Relaxed structures from a DFT study of N on Si's site at the 90° Shockley partial in Si (Fd-3m)

They can include metastable forms and reference structures, such as a clean host or a free molecule. Learned potentials proposed many of the starting structures, and made any amorphous part.

The defect in the dipole's cell (NSi575, charge +1), relaxed in r2SCAN:
576
Lattice="18.8602 -18.9094 0.0129 21.0645 18.9094 -0.0214 0 0 15.3992" pbc="T T T"
Si 19.641 -16.149 0.017
Si 21.829 -15.347 0.018
Si 15.072 -12.997 0.013
Si 21.739 -12.989 0.013
Si 17.294 -12.201 0.015
Si 23.923 -12.159 0.013
Si 10.549 -9.869 0.015
Si 17.264 -9.835 0.011
Si 23.899 -9.818 0.01
Si 19.492 -9.05 0.01
Si 19.523 -6.689 0.011
Si 26.129 -6.699 0.001
Si 8.258 -5.884 0.009
Si 15.07 -5.892 0.006
Si 21.753 -5.902 0.009
Si 28.341 -5.931 0.032
Si 15.172 -3.525 0.007
Si 3.672 -2.759 0.018
Si 17.45 -2.754 0.007
Si 17.742 -0.404 0.015
Si 1.079 0.397 0.027
Si 19.981 0.398 -0.003
Si 20.261 2.747 0.007
Si 34.016 2.7 0.009
Si 7.34 2.797 0
Si 13.743 2.904 0.017
Si 29.339 3.407 0.035
Si 22.512 3.538 0.007
Si 36.225 3.547 0.001
Si 15.954 3.607 0.008
Si 29.365 5.812 0.017
Si 16.015 5.942 0.01
Si 22.619 5.897 0.005
Si 31.609 6.636 -0.002
Si 18.226 6.709 0.005
Si 24.865 6.666 0.008
Si 24.894 9.036 0.005
Si 18.247 9.056 0.006
Si 13.844 9.827 0.022
Si 20.456 9.846 -0.001
Si 27.129 9.823 0.014
Si 20.419 12.202 -0.005
Si 27.102 12.201 0.001
Si 16.014 12.943 -0.015
Si 22.628 12.99 -0.005
Si 22.527 15.35 -0.01
Si 3.345 -0.398 0.078
Si 7.629 0.432 0.071
Si 13.827 12.156 0.064
Si 30.594 -2.866 0.156
Si 13.351 0.62 0.264
Si 31.135 -0.624 0.659
Si 11.136 0.623 1.254
Si 33.337 -0.61 1.658
Si 11.723 -3.422 1.808
Si 10.578 2.875 1.758
Si 16.323 -16.148 1.938
Si 18.524 -15.345 1.942
Si 18.422 -12.988 1.937
Si 25.023 -12.959 1.923
Si 13.899 -12.255 1.937
Si 20.63 -12.198 1.936
Si 13.895 -9.861 1.929
Si 20.597 -9.842 1.933
Si 27.185 -9.819 1.909
Si 16.135 -9.06 1.938
Si 29.399 -9.089 1.926
Si 9.431 -9.045 1.942
Si 22.805 -9.043 1.936
Si 29.4 -6.773 1.942
Si 16.171 -6.682 1.94
Si 22.837 -6.694 1.933
Si 9.435 -6.638 1.93
Si 18.42 -5.905 1.937
Si 25.052 -5.913 1.927
Si 11.688 -5.822 1.869
Si 25.153 -3.564 1.925
Si 4.824 -3.537 1.949
Si 18.549 -3.543 1.931
Si 33.735 -2.9 1.924
Si 20.813 -2.756 1.913
Si 27.362 -2.797 1.911
Si 14.065 -2.694 1.913
Si 21.057 -0.403 1.911
Si 27.619 -0.447 1.884
Si 23.328 0.379 1.863
Si 37.702 0.4 1.908
Si 23.628 2.727 1.915
Si 4.075 2.76 1.933
Si 16.968 2.758 1.939
Si 32.736 3.382 1.927
Si 19.196 3.545 1.937
Si 25.927 3.455 1.906
Si 6.225 3.609 1.905
Si 12.706 3.75 1.915
Si 25.997 5.841 1.915
Si 32.723 5.798 1.919
Si 19.297 5.9 1.932
Si 12.725 6.062 1.919
Si 14.946 6.741 1.934
Si 21.524 6.691 1.931
Si 8.34 6.769 1.863
Si 28.268 9.019 1.935
Si 14.949 9.067 1.944
Si 21.554 9.052 1.929
Si 17.147 9.85 1.927
Si 23.782 9.834 1.929
Si 17.112 12.193 1.925
Si 23.753 12.203 1.925
Si 19.304 12.988 1.92
Si 25.976 13.004 1.926
Si 19.179 15.337 1.899
Si 21.372 16.139 1.906
Si 21.074 18.5 1.921
Si 31.593 -6.017 2.024
Si 7.051 -2.706 1.956
Si 14.531 -0.362 2.014
Si 4.476 0.413 2
Si 16.752 0.403 1.964
Si 30.389 2.636 2.027
Si 28.254 6.615 1.956
Si 31.567 -3.696 2.09
Si 6.79 -0.338 2.106
Si 29.811 0.33 2.319
Si 11.233 -0.335 3.463
Si 34.25 0.336 3.674
Si 9.467 3.688 3.695
Si 26.087 -9.071 3.841
Si 12.779 -9.03 3.846
Si 12.796 -6.629 3.824
Si 10.658 -2.645 3.753
Si 24.303 -0.411 3.827
Si 36.561 -0.419 3.781
Si 26.522 0.349 3.784
Si 1.097 0.402 3.843
Si 33.988 2.702 3.826
Si 13.677 2.806 3.829
Si 22.534 3.526 3.846
Si 36.212 3.531 3.834
Si 22.634 5.892 3.849
Si 9.448 6.012 3.765
Si 24.886 6.653 3.847
Si 24.915 9.038 3.847
Si 20.407 12.194 3.847
Si 27.144 12.245 3.845
Si 22.615 12.981 3.845
Si 22.494 15.338 3.839
Si 18.097 16.143 3.836
Si 19.645 -16.148 3.867
Si 21.831 -15.343 3.869
Si 15.066 -13.011 3.857
Si 21.733 -12.993 3.862
Si 17.289 -12.213 3.86
Si 23.925 -12.195 3.858
Si 10.55 -9.873 3.862
Si 23.888 -9.853 3.856
Si 17.264 -9.847 3.858
Si 19.489 -9.06 3.858
Si 19.525 -6.7 3.857
Si 26.093 -6.745 3.853
Si 28.304 -6.038 3.859
Si 15.06 -5.866 3.863
Si 21.751 -5.906 3.857
Si 8.32 -5.806 3.863
Si 28.328 -3.736 3.864
Si 21.866 -3.552 3.853
Si 34.807 -3.614 3.878
Si 15.148 -3.488 3.869
Si 8.307 -3.389 3.853
Si 3.637 -2.77 3.863
Si 24.091 -2.761 3.85
Si 17.455 -2.743 3.867
Si 3.33 -0.407 3.868
Si 17.735 -0.392 3.923
Si 13.427 0.443 3.902
Si 20.009 0.39 3.874
Si 20.28 2.742 3.856
Si 26.996 2.677 3.877
Si 7.294 2.895 3.856
Si 15.9 3.558 3.858
Si 29.36 5.813 3.914
Si 15.988 5.909 3.86
Si 31.611 6.631 3.853
Si 18.204 6.691 3.853
Si 11.639 6.78 3.852
Si 18.23 9.042 3.851
Si 11.635 9.098 3.86
Si 13.854 9.813 3.879
Si 20.441 9.837 3.852
Si 27.151 9.849 3.854
Si 13.843 12.134 3.91
Si 16.018 12.955 3.862
Si 30.458 -2.876 4.021
Si 29.329 3.414 3.976
Si 7.702 0.604 4.123
Si 29.912 -0.626 4.528
Si 9.906 0.613 5.125
Si 27.707 -0.634 5.536
Si 10.443 2.859 5.629
Si 11.713 -3.431 5.736
Si 33.414 -0.432 5.71
Si 37.693 0.393 5.702
Si 8.354 6.751 5.716
Si 21.098 18.508 5.741
Si 16.3 -16.157 5.785
Si 18.508 -15.357 5.791
Si 18.413 -12.998 5.789
Si 25.021 -12.943 5.797
Si 13.943 -12.206 5.782
Si 20.622 -12.208 5.788
Si 20.587 -9.852 5.787
Si 13.917 -9.829 5.77
Si 27.192 -9.826 5.762
Si 9.43 -9.051 5.788
Si 22.795 -9.061 5.781
Si 29.395 -9.06 5.797
Si 16.154 -9.045 5.781
Si 16.185 -6.677 5.778
Si 22.818 -6.716 5.784
Si 29.399 -6.742 5.8
Si 9.433 -6.647 5.784
Si 31.602 -6.007 5.84
Si 18.433 -5.903 5.782
Si 25.029 -5.947 5.779
Si 11.681 -5.83 5.761
Si 4.809 -3.554 5.777
Si 25.101 -3.614 5.786
Si 18.562 -3.546 5.789
Si 27.302 -2.906 5.812
Si 20.825 -2.754 5.797
Si 33.692 -2.794 5.783
Si 7.02 -2.709 5.769
Si 14.025 -2.689 5.813
Si 21.079 -0.405 5.797
Si 4.314 0.407 5.82
Si 16.593 0.409 5.844
Si 23.32 0.391 5.782
Si 23.609 2.739 5.787
Si 4.078 2.772 5.782
Si 16.955 2.751 5.783
Si 19.192 3.537 5.774
Si 25.892 3.482 5.798
Si 32.863 3.506 5.785
Si 6.235 3.631 5.8
Si 12.652 3.606 5.762
Si 19.295 5.897 5.775
Si 25.983 5.861 5.79
Si 32.787 5.88 5.774
Si 12.692 5.957 5.777
Si 14.912 6.698 5.788
Si 21.525 6.682 5.772
Si 28.233 6.651 5.811
Si 14.932 9.035 5.802
Si 21.554 9.044 5.772
Si 28.259 9.04 5.787
Si 17.138 9.82 5.781
Si 23.782 9.824 5.769
Si 17.115 12.162 5.777
Si 23.748 12.192 5.766
Si 19.3 12.987 5.773
Si 25.969 12.99 5.768
Si 19.186 15.343 5.776
Si 21.381 16.143 5.772
Si 31.572 -3.687 5.888
Si 6.524 -0.372 5.883
Si 14.267 -0.325 5.944
Si 30.64 2.676 5.886
Si 31.233 0.371 6.166
Si 9.813 -0.369 7.309
Si 10.408 -2.679 7.594
Si 26.81 0.252 7.585
Si 34.519 0.369 7.597
Si 9.464 3.686 7.589
Si 9.44 6.01 7.646
Si 19.641 -16.149 7.717
Si 21.829 -15.346 7.718
Si 15.074 -12.995 7.713
Si 21.739 -12.989 7.713
Si 17.296 -12.199 7.716
Si 23.923 -12.159 7.713
Si 10.549 -9.867 7.715
Si 17.265 -9.834 7.713
Si 23.899 -9.817 7.709
Si 12.785 -9.052 7.696
Si 19.493 -9.049 7.713
Si 26.105 -9.035 7.687
Si 12.814 -6.665 7.673
Si 19.525 -6.688 7.713
Si 26.129 -6.696 7.704
Si 8.258 -5.884 7.708
Si 15.071 -5.892 7.703
Si 21.756 -5.9 7.712
Si 28.342 -5.933 7.721
Si 34.748 -3.628 7.714
Si 8.182 -3.51 7.696
Si 15.172 -3.525 7.702
Si 21.907 -3.545 7.737
Si 3.672 -2.758 7.718
Si 17.449 -2.754 7.703
Si 24.169 -2.759 7.741
Si 17.741 -0.404 7.712
Si 24.475 -0.42 7.655
Si 36.725 -0.412 7.662
Si 1.079 0.397 7.727
Si 19.981 0.398 7.694
Si 27.047 2.638 7.698
Si 20.261 2.747 7.705
Si 34.02 2.704 7.712
Si 7.34 2.797 7.702
Si 13.742 2.904 7.717
Si 22.512 3.538 7.705
Si 36.228 3.55 7.703
Si 15.954 3.607 7.707
Si 29.366 5.817 7.724
Si 16.015 5.942 7.71
Si 22.619 5.897 7.703
Si 31.611 6.639 7.698
Si 18.226 6.71 7.703
Si 24.865 6.667 7.705
Si 11.632 6.783 7.702
Si 24.894 9.037 7.701
Si 11.622 9.119 7.723
Si 18.247 9.056 7.705
Si 13.844 9.826 7.729
Si 20.456 9.846 7.698
Si 27.128 9.824 7.712
Si 20.419 12.203 7.696
Si 27.102 12.201 7.699
Si 16.014 12.948 7.694
Si 22.628 12.991 7.694
Si 22.527 15.351 7.692
Si 18.062 16.131 7.704
Si 28.395 -3.602 7.822
Si 30.596 -2.858 7.846
Si 3.345 -0.397 7.78
Si 7.628 0.432 7.771
Si 29.342 3.415 7.751
Si 13.828 12.153 7.751
Si 13.349 0.62 7.962
Si 31.143 -0.617 8.346
Si 11.135 0.621 8.954
Si 33.336 -0.597 9.359
Si 11.72 -3.422 9.504
Si 10.578 2.873 9.459
Si 16.327 -16.145 9.64
Si 18.528 -15.342 9.643
Si 18.425 -12.986 9.639
Si 25.027 -12.948 9.625
Si 13.899 -12.255 9.637
Si 20.633 -12.195 9.637
Si 13.893 -9.862 9.628
Si 20.6 -9.841 9.635
Si 27.187 -9.802 9.611
Si 16.133 -9.06 9.638
Si 9.431 -9.043 9.641
Si 22.809 -9.041 9.636
Si 16.166 -6.683 9.64
Si 22.828 -6.697 9.637
Si 9.434 -6.637 9.629
Si 18.413 -5.906 9.636
Si 25.044 -5.922 9.631
Si 11.687 -5.822 9.568
Si 4.829 -3.536 9.647
Si 18.524 -3.543 9.638
Si 20.777 -2.751 9.629
Si 14.06 -2.696 9.607
Si 21.047 -0.4 9.613
Si 23.319 0.386 9.564
Si 37.708 0.404 9.612
Si 23.622 2.735 9.619
Si 4.078 2.766 9.633
Si 16.967 2.757 9.637
Si 32.741 3.384 9.631
Si 19.194 3.546 9.633
Si 25.917 3.479 9.616
Si 6.228 3.616 9.606
Si 12.709 3.741 9.622
Si 32.723 5.8 9.619
Si 19.298 5.901 9.629
Si 25.992 5.858 9.62
Si 12.73 6.051 9.633
Si 14.949 6.741 9.636
Si 21.523 6.694 9.627
Si 8.344 6.781 9.567
Si 28.268 9.025 9.636
Si 14.953 9.068 9.647
Si 21.556 9.054 9.626
Si 17.152 9.847 9.629
Si 23.782 9.839 9.624
Si 17.114 12.19 9.627
Si 23.754 12.206 9.622
Si 19.306 12.988 9.623
Si 25.977 13.006 9.625
Si 19.197 15.338 9.614
Si 21.385 16.143 9.615
Si 21.08 18.504 9.626
Si 29.375 -9.013 9.672
Si 29.369 -6.659 9.687
Si 31.595 -6.021 9.712
Si 25.213 -3.588 9.704
Si 33.663 -2.891 9.672
Si 7.054 -2.705 9.655
Si 27.661 -0.525 9.663
Si 14.53 -0.366 9.709
Si 4.478 0.417 9.699
Si 16.749 0.403 9.661
Si 30.396 2.635 9.736
Si 28.252 6.623 9.658
Si 31.464 -3.712 9.815
Si 6.791 -0.337 9.806
Si 27.491 -2.929 9.924
Si 29.835 0.32 10.024
Si 11.234 -0.338 11.162
Si 34.249 0.342 11.373
Si 9.468 3.688 11.395
Si 12.776 -9.032 11.546
Si 26.14 -8.999 11.542
Si 12.792 -6.631 11.524
Si 10.659 -2.646 11.453
Si 24.292 -0.411 11.523
Si 36.561 -0.415 11.48
Si 1.104 0.41 11.544
Si 26.507 0.366 11.471
Si 33.992 2.705 11.528
Si 13.683 2.792 11.528
Si 22.524 3.537 11.545
Si 36.215 3.533 11.535
Si 22.63 5.9 11.547
Si 9.449 6.014 11.465
Si 24.878 6.673 11.544
Si 24.912 9.052 11.545
Si 20.411 12.192 11.547
Si 27.145 12.249 11.545
Si 22.619 12.982 11.545
Si 22.51 15.339 11.539
Si 18.089 16.147 11.534
Si 19.656 -16.136 11.568
Si 21.843 -15.327 11.569
Si 15.065 -13.011 11.557
Si 21.75 -12.97 11.562
Si 17.289 -12.212 11.56
Si 23.947 -12.158 11.558
Si 10.547 -9.873 11.562
Si 17.261 -9.847 11.558
Si 23.925 -9.801 11.556
Si 19.487 -9.061 11.558
Si 19.515 -6.702 11.557
Si 26.15 -6.639 11.556
Si 15.054 -5.867 11.563
Si 21.739 -5.908 11.557
Si 8.321 -5.805 11.563
Si 28.311 -5.668 11.575
N 28.331 -3.711 11.592
Si 21.841 -3.554 11.553
Si 34.796 -3.615 11.576
Si 15.131 -3.489 11.569
Si 8.308 -3.388 11.553
Si 3.648 -2.767 11.563
Si 24.065 -2.765 11.552
Si 17.428 -2.741 11.566
Si 3.334 -0.404 11.569
Si 17.725 -0.392 11.621
Si 13.43 0.433 11.601
Si 19.997 0.397 11.572
Si 20.273 2.748 11.555
Si 26.989 2.692 11.575
Si 7.295 2.897 11.556
Si 15.902 3.556 11.557
Si 29.357 5.816 11.613
Si 15.992 5.908 11.56
Si 31.609 6.63 11.553
Si 18.208 6.688 11.553
Si 11.637 6.789 11.553
Si 18.237 9.038 11.55
Si 11.632 9.113 11.559
Si 13.855 9.819 11.578
Si 20.445 9.836 11.551
Si 27.151 9.855 11.554
Si 13.837 12.14 11.608
Si 16.015 12.954 11.561
Si 30.141 -3.006 11.706
Si 29.324 3.414 11.675
Si 7.703 0.606 11.822
Si 29.872 -0.683 12.205
Si 9.907 0.611 12.823
Si 27.43 -3.012 13.204
Si 27.684 -0.677 13.173
Si 10.445 2.856 13.327
Si 25.169 -3.645 13.407
Si 11.711 -3.432 13.439
Si 33.617 -2.798 13.431
Si 33.401 -0.436 13.399
Si 37.694 0.396 13.4
Si 8.358 6.76 13.412
Si 21.1 18.511 13.439
Si 16.303 -16.154 13.484
Si 18.511 -15.355 13.49
Si 18.414 -12.996 13.488
Si 25.026 -12.934 13.495
Si 13.936 -12.214 13.482
Si 20.624 -12.206 13.487
Si 20.588 -9.852 13.484
Si 13.912 -9.835 13.469
Si 27.195 -9.813 13.459
Si 22.797 -9.061 13.48
Si 9.429 -9.05 13.488
Si 16.148 -9.049 13.481
Si 29.373 -8.993 13.455
Si 16.178 -6.68 13.478
Si 22.806 -6.721 13.481
Si 9.433 -6.647 13.485
Si 29.376 -6.641 13.469
Si 25.016 -5.962 13.477
Si 31.605 -6.007 13.548
Si 18.424 -5.905 13.482
Si 11.681 -5.831 13.463
Si 31.467 -3.695 13.547
Si 4.813 -3.553 13.479
Si 18.537 -3.547 13.482
Si 20.789 -2.751 13.481
Si 7.024 -2.708 13.47
Si 14.021 -2.691 13.518
Si 21.065 -0.402 13.49
Si 4.318 0.411 13.52
Si 16.591 0.409 13.546
Si 23.304 0.399 13.471
Si 23.601 2.748 13.479
Si 4.082 2.777 13.482
Si 16.955 2.751 13.485
Si 19.19 3.539 13.477
Si 25.876 3.514 13.479
Si 32.852 3.49 13.482
Si 6.238 3.638 13.499
Si 12.656 3.595 13.455
Si 12.698 5.943 13.462
Si 19.296 5.897 13.477
Si 25.976 5.882 13.48
Si 32.778 5.868 13.474
Si 14.914 6.698 13.485
Si 21.524 6.684 13.474
Si 28.231 6.656 13.509
Si 14.936 9.037 13.499
Si 21.555 9.045 13.474
Si 28.259 9.044 13.486
Si 17.144 9.816 13.477
Si 23.782 9.827 13.472
Si 17.117 12.157 13.472
Si 23.75 12.194 13.467
Si 19.302 12.986 13.469
Si 25.97 12.991 13.469
Si 19.198 15.344 13.461
Si 21.39 16.146 13.464
Si 6.526 -0.372 13.582
Si 14.267 -0.328 13.646
Si 30.628 2.64 13.571
Si 31.207 0.314 13.856
Si 9.814 -0.369 15.009
Si 26.779 0.272 15.227
Si 28.393 -3.596 15.335
Si 10.409 -2.679 15.297
Si 24.459 -0.422 15.332
Si 34.506 0.364 15.292
Si 27.038 2.651 15.345
Si 9.465 3.684 15.285
Si 9.44 6.009 15.339
Si 12.785 -9.054 15.396
Si 26.106 -9.037 15.388
Si 12.814 -6.666 15.374
Si 34.743 -3.635 15.351
Si 8.183 -3.51 15.398
Si 21.908 -3.547 15.38
Si 24.172 -2.765 15.361
Si 36.716 -0.412 15.354
Si 11.633 6.78 15.367
Si 11.624 9.114 15.365
Si 18.056 16.131 15.367
